Relaxed crystal structures

Cu2HfO3 (P63/mcm), relaxed in r2SCAN+U:
{"group": "P6_3/mcm", "cell": {"a": 5.598, "c": 11.748}, "sites": [["Cu", "2b", 0, 0, 0], ["Hf", "4d", "1/3", "2/3", 0], ["Cu", "6g", 0.3629, 0, 0.25], ["O", "12k", 0.3686, 0, 0.0932]]}

CuInO2 (R-3m), relaxed in r2SCAN+U:
{"group": "R-3m", "cell": {"a": 3.3, "c": 17.435}, "sites": [["Cu", "3a", 0, 0, 0], ["In", "3b", 0, 0, 0.5], ["O", "6c", 0, 0, 0.1058]]}

CuFeO2 (P63/mmc), relaxed in r2SCAN+U:
{"group": "P6_3/mmc", "cell": {"a": 3.036, "c": 11.49}, "sites": [["Cu", "2c", "1/3", "2/3", 0.25], ["Fe", "2a", 0, 0, 0], ["O", "4f", "1/3", "2/3", 0.0894]]}

LiCuO (I4/mmm), relaxed in r2SCAN+U:
{"group": "I4/mmm", "cell": {"a": 8.431, "c": 3.805}, "sites": [["Cu", "8h", 0.1581, 0.1581, 0], ["O", "8i", 0.3103, 0, 0], ["Li", "8j", 0.1469, 0.5, 0]]}
